Relaxed crystal structures

Sc3Fe2Ge3 (Cmcm), relaxed in r2SCAN:
{"group": "Cmcm", "cell": {"a": 4.01, "b": 10.223, "c": 13.331}, "sites": [["Sc", "8f", 0, 0.4195, 0.1136], ["Sc", "4c", 0, 0.1424, 0.25], ["Fe", "8f", 0, 0.7203, 0.0856], ["Ge", "8f", 0, 0.112, 0.0432], ["Ge", "4c", 0, 0.8408, 0.25]]}

LiMg7Fe8Ge8 (P4mm), relaxed in r2SCAN:
{"group": "P4mm", "cell": {"a": 7.6, "c": 6.602}, "sites": [["Li", "1a", 0, 0, 0.6453], ["Mg", "1b", 0.5, 0.5, 0.6493], ["Mg", "2c", 0.5, 0, 0.646], ["Mg", "4d", 0.2485, 0.2485, 0.3213], ["Fe", "4e", 0.2518, 0, -0.0172], ["Fe", "4f", 0.2517, 0.5, -0.0178], ["Ge", "1a", 0, 0, 0.2243], ["Ge", "1b", 0.5, 0.5, 0.2334], ["Ge", "2c", 0.5, 0, 0.2295], ["Ge", "4d", 0.2458, 0.2458, 0.7364]]}

Mn8Al9Ge7 (P4mm), relaxed in r2SCAN:
{"group": "P4mm", "cell": {"a": 7.709, "c": 5.99}, "sites": [["Al", "1a", 0, 0, 0.71], ["Al", "1b", 0.5, 0.5, 0.7051], ["Al", "2c", 0.5, 0, 0.7045], ["Al", "4d", 0.2479, 0.2479, 0.3034], ["Mn", "4e", 0.2535, 0, 0.0047], ["Mn", "4f", 0.2513, 0.5, 0.0053], ["Al", "1a", 0, 0, 0.2799], ["Ge", "1b", 0.5, 0.5, 0.2875], ["Ge", "2c", 0.5, 0, 0.2859], ["Ge", "4d", 0.2495, 0.2495, 0.7234]]}

V3CrGe4 (R3), relaxed in r2SCAN:
{"group": "R3", "cell": {"a": 6.855, "c": 8.45}, "sites": [["Cr", "3a", 0, 0, 0.135], ["V", "9b", 0.351, 0.4302, 0.2833], ["Ge", "3a", 0, 0, 0.8438], ["Ge", "9b", 0.9601, 0.229, 0.3819]]}

Li8FeCo7Ge8 (P-4m2), relaxed in r2SCAN:
{"group": "P-4m2", "cell": {"a": 7.503, "c": 6.232}, "sites": [["Fe", "1a", 0, 0, 0], ["Co", "1b", 0.5, 0.5, 0], ["Co", "2g", 0, 0.5, -0.0035], ["Co", "4h", 0.2448, 0.2448, 0], ["Ge", "4j", 0.2591, 0, 0.2306], ["Ge", "4k", 0.2486, 0.5, 0.2133], ["Li", "4j", 0.2525, 0, 0.6664], ["Li", "4k", 0.2548, 0.5, 0.6658]]}

Y2Fe2GaGe3 (Amm2), relaxed in r2SCAN:
{"group": "Amm2", "cell": {"a": 4.039, "b": 3.971, "c": 18.079}, "sites": [["Y", "2a", 0, 0, 0.104], ["Y", "2b", 0.5, 0, 0.897], ["Fe", "2a", 0, 0, 0.7494], ["Fe", "2b", 0.5, 0, 0.2521], ["Ge", "2a", 0, 0, 0.33], ["Ge", "2b", 0.5, 0, 0.6736], ["Ga", "2a", 0, 0, 0.4651], ["Ge", "2b", 0.5, 0, 0.5367]]}

Y2Fe2GaGe2Si (Amm2), relaxed in r2SCAN:
{"group": "Amm2", "cell": {"a": 4.018, "b": 3.953, "c": 17.856}, "sites": [["Y", "2a", 0, 0, 0.109], ["Y", "2b", 0.5, 0, 0.8998], ["Fe", "2a", 0, 0, 0.7499], ["Fe", "2b", 0.5, 0, 0.2524], ["Ge", "2a", 0, 0, 0.3321], ["Si", "2b", 0.5, 0, 0.6783], ["Ga", "2a", 0, 0, 0.469], ["Ge", "2b", 0.5, 0, 0.5426]]}

La2Fe2GaGe3 (P1), relaxed in r2SCAN:
{"group": "P1", "cell": {"a": 4.212, "b": 4.265, "c": 9.228, "alpha": 102.56, "beta": 90.44, "gamma": 90.74}, "sites": [["La", "1a", 0, 0, 0], ["La", "1a", 0.4826, 0.7991, 0.5788], ["Fe", "1a", 0.0253, 0.6874, 0.2885], ["Fe", "1a", 0.4585, 0.1113, 0.2919], ["Ga", "1a", 0.9889, 0.3311, 0.7182], ["Ge", "1a", 0.4927, 0.4575, 0.8613], ["Ge", "1a", 0.5157, 0.5529, 0.1519], ["Ge", "1a", 0.9694, 0.2463, 0.4331]]}

CaYFe2Ge2Si2 (Amm2), relaxed in r2SCAN:
{"group": "Amm2", "cell": {"a": 4.034, "b": 4.052, "c": 17.281}, "sites": [["Y", "2a", 0, 0, 0.106], ["Ca", "2b", 0.5, 0, 0.8872], ["Fe", "2a", 0, 0, 0.7415], ["Fe", "2b", 0.5, 0, 0.245], ["Si", "2a", 0, 0, 0.3082], ["Si", "2b", 0.5, 0, 0.6794], ["Ge", "2a", 0, 0, 0.4556], ["Ge", "2b", 0.5, 0, 0.5367]]}

Y2Fe2GaGe2Si (P1), relaxed in r2SCAN:
{"group": "P1", "cell": {"a": 5.64, "b": 5.659, "c": 9.126, "alpha": 81.26, "beta": 81.26, "gamma": 90.86}, "sites": [["Y", "1a", 0.9477, 0.9477, 0.209], ["Y", "1a", 0.4472, 0.4472, 0.2108], ["Y", "1a", 0.3022, 0.8021, 0.7914], ["Y", "1a", 0.8035, 0.303, 0.7891], ["Fe", "1a", 0.1246, 0.1069, 0.4976], ["Fe", "1a", 0.6255, 0.6445, 0.4975], ["Fe", "1a", 0.1271, 0.6433, 0.5031], ["Fe", "1a", 0.6233, 0.1053, 0.5028], ["Si", "1a", 0.8353, 0.835, 0.6586], ["Si", "1a", 0.414, 0.9144, 0.3448], ["Ge", "1a", 0.3377, 0.3367, 0.6511], ["Ge", "1a", 0.9112, 0.4117, 0.3555], ["Ga", "1a", 0.7697, 0.7691, 0.9269], ["Ga", "1a", 0.2696, 0.2697, 0.9278], ["Ge", "1a", 0.9803, 0.4803, 0.0743], ["Ge", "1a", 0.4804, 0.9803, 0.075]]}

La2Fe2GaGe2Si (P1), relaxed in r2SCAN:
{"group": "P1", "cell": {"a": 4.19, "b": 4.235, "c": 9.138, "alpha": 102.79, "beta": 90.32, "gamma": 90.81}, "sites": [["La", "1a", 0, 0, 0], ["La", "1a", 0.4868, 0.7961, 0.5744], ["Fe", "1a", 0.0213, 0.6723, 0.2811], ["Fe", "1a", 0.4678, 0.1164, 0.2843], ["Ga", "1a", 0.9923, 0.3486, 0.7165], ["Ge", "1a", 0.4953, 0.4437, 0.8641], ["Si", "1a", 0.512, 0.5614, 0.1526], ["Ge", "1a", 0.9761, 0.2365, 0.4281]]}

La2Fe2GaGe2Si (P1), relaxed in r2SCAN:
{"group": "P1", "cell": {"a": 5.905, "b": 5.937, "c": 9.279, "alpha": 80.71, "beta": 80.78, "gamma": 89.61}, "sites": [["La", "1a", 0.9477, 0.9477, 0.209], ["La", "1a", 0.4466, 0.4462, 0.2139], ["La", "1a", 0.3019, 0.8021, 0.7914], ["La", "1a", 0.803, 0.3028, 0.788], ["Fe", "1a", 0.1181, 0.096, 0.4985], ["Fe", "1a", 0.6331, 0.6542, 0.4988], ["Fe", "1a", 0.1181, 0.6532, 0.5017], ["Fe", "1a", 0.6302, 0.0962, 0.5013], ["Si", "1a", 0.8354, 0.8362, 0.6571], ["Si", "1a", 0.4117, 0.9111, 0.3532], ["Ge", "1a", 0.3415, 0.3413, 0.6342], ["Ge", "1a", 0.908, 0.4079, 0.3676], ["Ga", "1a", 0.7668, 0.7661, 0.9297], ["Ga", "1a", 0.2694, 0.2699, 0.925], ["Ge", "1a", 0.9821, 0.4799, 0.0745], ["Ge", "1a", 0.4802, 0.982, 0.0755]]}

Y2Fe2GaGe2Si (P1), no spin, relaxed in r2SCAN:
{"group": "P1", "cell": {"a": 5.689, "b": 5.695, "c": 8.745, "alpha": 80.73, "beta": 80.72, "gamma": 90.56}, "sites": [["Y", "1a", 0.9477, 0.9477, 0.209], ["Y", "1a", 0.4485, 0.4481, 0.2081], ["Y", "1a", 0.3119, 0.812, 0.7519], ["Y", "1a", 0.8121, 0.3123, 0.7526], ["Fe", "1a", 0.1312, 0.1249, 0.4782], ["Fe", "1a", 0.63, 0.6364, 0.4782], ["Fe", "1a", 0.129, 0.6345, 0.4855], ["Fe", "1a", 0.6287, 0.1232, 0.4851], ["Si", "1a", 0.8489, 0.8493, 0.6043], ["Si", "1a", 0.4099, 0.9099, 0.3608], ["Ge", "1a", 0.3468, 0.3465, 0.6138], ["Ge", "1a", 0.9121, 0.4119, 0.3532], ["Ga", "1a", 0.7728, 0.7776, 0.9002], ["Ga", "1a", 0.275, 0.2702, 0.9105], ["Ge", "1a", 0.9849, 0.4891, 0.0525], ["Ge", "1a", 0.4864, 0.9823, 0.0631]]}
